Relaxed structures from a DFT study of the etch step CH3F(g) → CH3 (on 1 O) + F (on 2 Hf) (CH3F breaking its C-F bond) on bare monoclinic HfO2(001)

They can include metastable forms and reference structures, such as a clean host or a free molecule. Learned potentials proposed many of the starting structures, and made any amorphous part.

A slab (CFH3Hf32O64), relaxed in r2SCAN+rVV10 with the first 24 atoms held:
101
Lattice="10.179 0 0 0 10.3684 0 0 0 25" pbc="T T F"
O 4.043 3.686 6
O 9.132 3.686 6
O 4.043 8.87 6
O 9.132 8.87 6
O 1.29 1.035 6.263
O 6.38 1.035 6.263
O 1.29 6.219 6.263
O 6.38 6.219 6.263
Hf 2.806 4.949 6.895
Hf 7.896 4.949 6.895
Hf 2.806 10.133 6.895
Hf 7.896 10.133 6.895
Hf 0.106 2.399 7.099
Hf 5.196 2.399 7.099
Hf 0.106 7.583 7.099
Hf 5.196 7.583 7.099
O 1.55 3.67 7.667
O 6.64 3.67 7.667
O 1.55 8.854 7.667
O 6.64 8.854 7.667
O 3.633 1.3 7.998
O 8.723 1.3 7.998
O 3.633 6.484 7.998
O 8.723 6.484 7.998
O 3.924 3.967 8.595
O 9.016 3.966 8.592
O 3.924 9.15 8.595
O 9.014 9.152 8.595
O 0.875 1.598 8.983
O 5.964 1.6 8.986
O 0.876 6.781 8.985
O 5.962 6.786 8.987
Hf 2.461 2.815 9.471
Hf 7.553 2.816 9.47
Hf 2.461 8.001 9.475
Hf 7.551 8.001 9.471
Hf 4.746 0.237 9.817
Hf 9.832 0.242 9.818
Hf 4.743 5.424 9.817
Hf 9.834 5.422 9.817
O 1.223 4.17 10.3
O 6.321 4.183 10.285
O 1.225 9.361 10.293
O 6.318 9.36 10.295
O 3.198 1.321 10.722
O 8.286 1.323 10.723
O 3.194 6.505 10.729
O 8.288 6.508 10.724
O 3.585 3.863 11.207
O 8.682 3.866 11.204
O 3.583 9.043 11.211
O 8.673 9.049 11.21
O 0.47 1.021 11.645
O 5.552 1.004 11.649
O 0.466 6.198 11.648
O 5.55 6.192 11.651
Hf 7.131 4.947 12.111
Hf 2.044 4.951 12.12
Hf 2.042 10.138 12.116
Hf 7.131 10.136 12.12
Hf 4.32 2.373 12.463
Hf 9.424 2.387 12.47
Hf 4.317 7.552 12.477
Hf 9.408 7.56 12.463
O 5.921 3.572 12.926
O 0.826 3.606 12.978
O 0.804 8.789 12.951
O 5.9 8.78 12.953
O 2.856 1.226 13.339
O 7.957 1.231 13.339
O 7.934 6.416 13.341
O 2.85 6.399 13.357
O 3.164 3.885 13.93
O 8.247 3.895 13.905
O 3.143 9.075 13.92
O 8.232 9.083 13.933
O 0.151 1.548 14.287
O 5.219 1.538 14.283
O 0.129 6.715 14.278
O 5.211 6.72 14.292
Hf 6.692 2.792 14.813
Hf 1.571 7.997 14.832
Hf 6.661 7.987 14.836
Hf 1.594 2.82 14.87
Hf 3.964 0.236 15.028
Hf 9.068 0.253 15.031
Hf 9.03 5.442 15.026
Hf 3.954 5.418 15.065
O 5.571 4.199 15.63
O 0.337 4.16 15.691
O 0.386 9.347 15.685
O 5.48 9.346 15.682
O 2.69 1.436 15.938
O 7.837 1.506 15.939
O 7.819 6.71 15.946
O 2.74 6.758 15.942
F 2.973 4.103 16.715
H 1.438 5.023 17.677
C 2.358 4.525 17.956
H 3.072 5.188 18.432
H 2.196 3.605 18.509

A slab (CFH3Hf32O64), relaxed in r2SCAN+rVV10 with the first 24 atoms held:
101
Lattice="10.179 0 0 0 10.3684 0 0 0 25" pbc="T T F"
O 4.043 3.686 6
O 9.132 3.686 6
O 4.043 8.87 6
O 9.132 8.87 6
O 1.29 1.035 6.263
O 6.38 1.035 6.263
O 1.29 6.219 6.263
O 6.38 6.219 6.263
Hf 2.806 4.949 6.895
Hf 7.896 4.949 6.895
Hf 2.806 10.133 6.895
Hf 7.896 10.133 6.895
Hf 0.106 2.399 7.099
Hf 5.196 2.399 7.099
Hf 0.106 7.583 7.099
Hf 5.196 7.583 7.099
O 1.55 3.67 7.667
O 6.64 3.67 7.667
O 1.55 8.854 7.667
O 6.64 8.854 7.667
O 3.633 1.3 7.998
O 8.723 1.3 7.998
O 3.633 6.484 7.998
O 8.723 6.484 7.998
O 3.925 3.966 8.594
O 9.014 3.967 8.595
O 9.016 9.15 8.592
O 3.924 9.151 8.594
O 0.876 1.597 8.986
O 5.963 1.601 8.986
O 0.875 6.782 8.983
O 5.964 6.784 8.986
Hf 2.462 2.816 9.474
Hf 7.551 2.816 9.471
Hf 2.462 7.999 9.471
Hf 7.553 8 9.471
Hf 4.744 0.24 9.817
Hf 9.835 0.237 9.817
Hf 4.746 5.421 9.817
Hf 9.832 5.425 9.817
O 1.225 4.176 10.292
O 6.319 4.176 10.295
O 1.223 9.354 10.298
O 6.322 9.367 10.287
O 3.194 1.319 10.729
O 8.288 1.323 10.725
O 3.198 6.504 10.722
O 8.287 6.507 10.724
O 3.584 3.857 11.209
O 8.673 3.864 11.21
O 3.586 9.046 11.206
O 8.681 9.05 11.206
O 0.465 1.011 11.649
O 5.552 1.009 11.649
O 0.471 6.204 11.643
O 5.553 6.19 11.649
Hf 7.13 4.95 12.121
Hf 2.043 4.953 12.114
Hf 2.044 10.132 12.12
Hf 7.132 10.135 12.113
Hf 4.316 2.365 12.476
Hf 9.409 2.376 12.463
Hf 4.321 7.559 12.463
Hf 9.425 7.569 12.468
O 5.919 8.763 12.93
O 0.803 3.608 12.951
O 5.898 3.593 12.954
O 0.83 8.781 12.974
O 7.933 1.237 13.343
O 2.859 6.409 13.339
O 7.955 6.417 13.34
O 2.851 1.212 13.355
O 3.143 3.887 13.912
O 8.232 3.899 13.933
O 3.161 9.072 13.93
O 8.249 9.083 13.907
O 0.131 1.534 14.278
O 5.216 1.522 14.291
O 0.152 6.727 14.287
O 5.226 6.719 14.279
Hf 1.567 2.819 14.834
Hf 6.669 2.788 14.833
Hf 6.695 7.979 14.809
Hf 1.597 7.999 14.868
Hf 9.045 0.252 15.034
Hf 3.978 5.407 15.018
Hf 9.063 5.438 15.033
Hf 3.941 0.242 15.071
O 0.383 4.173 15.687
O 5.489 4.157 15.678
O 0.346 9.334 15.673
O 5.564 9.369 15.651
O 7.821 1.516 15.948
O 2.75 1.596 15.93
O 2.715 6.614 15.944
O 7.83 6.696 15.941
F 2.978 9.292 16.733
H 4.65 8.811 17.783
C 3.577 8.727 17.928
H 3.235 7.698 17.954
H 3.2 9.336 18.743

A slab (CFH3Hf32O64), relaxed in r2SCAN+rVV10 with the first 24 atoms held:
101
Lattice="10.179 0 0 0 10.3684 0 0 0 25" pbc="T T F"
O 4.043 3.686 6
O 9.132 3.686 6
O 4.043 8.87 6
O 9.132 8.87 6
O 1.29 1.035 6.263
O 6.38 1.035 6.263
O 1.29 6.219 6.263
O 6.38 6.219 6.263
Hf 2.806 4.949 6.895
Hf 7.896 4.949 6.895
Hf 2.806 10.133 6.895
Hf 7.896 10.133 6.895
Hf 0.106 2.399 7.099
Hf 5.196 2.399 7.099
Hf 0.106 7.583 7.099
Hf 5.196 7.583 7.099
O 1.55 3.67 7.667
O 6.64 3.67 7.667
O 1.55 8.854 7.667
O 6.64 8.854 7.667
O 3.633 1.3 7.998
O 8.723 1.3 7.998
O 3.633 6.484 7.998
O 8.723 6.484 7.998
O 3.924 3.967 8.595
O 9.013 3.964 8.594
O 3.927 9.15 8.594
O 9.011 9.15 8.602
O 0.874 1.6 8.985
O 5.965 1.6 8.984
O 0.877 6.782 8.981
O 5.964 6.786 8.983
Hf 2.46 2.818 9.472
Hf 7.547 2.82 9.475
Hf 2.462 8.001 9.47
Hf 7.544 8.006 9.479
Hf 4.748 0.238 9.819
Hf 9.834 0.241 9.818
Hf 4.742 5.427 9.815
Hf 9.831 5.425 9.811
O 1.22 4.173 10.296
O 6.315 4.182 10.293
O 1.23 9.366 10.286
O 6.321 9.367 10.303
O 3.2 1.327 10.726
O 8.287 1.325 10.728
O 3.199 6.512 10.722
O 8.29 6.512 10.724
O 3.576 3.869 11.211
O 8.668 3.866 11.213
O 3.592 9.055 11.208
O 8.676 9.056 11.232
O 0.463 1.008 11.648
O 5.557 1.018 11.645
O 0.465 6.196 11.633
O 5.563 6.21 11.636
Hf 2.032 4.951 12.12
Hf 7.127 4.956 12.121
Hf 2.038 10.129 12.116
Hf 7.141 10.157 12.139
Hf 4.308 2.37 12.459
Hf 9.404 2.37 12.466
Hf 4.336 7.569 12.464
Hf 9.419 7.555 12.463
O 5.882 3.61 12.942
O 0.847 8.739 12.927
O 0.807 3.597 12.964
O 5.928 8.785 12.96
O 2.836 1.224 13.346
O 2.87 6.41 13.333
O 7.944 6.426 13.345
O 7.933 1.257 13.354
O 3.14 3.886 13.937
O 8.225 3.906 13.928
O 3.173 9.068 13.926
O 8.256 9.117 13.998
O 0.134 1.514 14.274
O 5.208 1.522 14.258
O 0.157 6.666 14.251
O 5.245 6.718 14.268
Hf 1.579 2.79 14.838
Hf 6.664 2.786 14.811
Hf 1.624 7.926 14.805
Hf 6.683 8.001 14.843
Hf 3.963 0.242 15.042
Hf 4.003 5.411 15.025
Hf 9.051 5.431 15.036
Hf 9.105 0.258 15.141
O 0.45 9.267 15.629
O 0.363 4.125 15.702
O 5.497 4.152 15.683
O 5.475 9.346 15.686
O 2.737 1.519 15.944
O 7.741 1.508 15.934
O 2.759 6.638 15.94
O 7.831 6.697 15.944
F 10.029 0.917 17.181
H 9.907 2.877 17.709
C 9.616 1.915 18.124
H 8.54 1.829 18.225
H 10.151 1.679 19.039
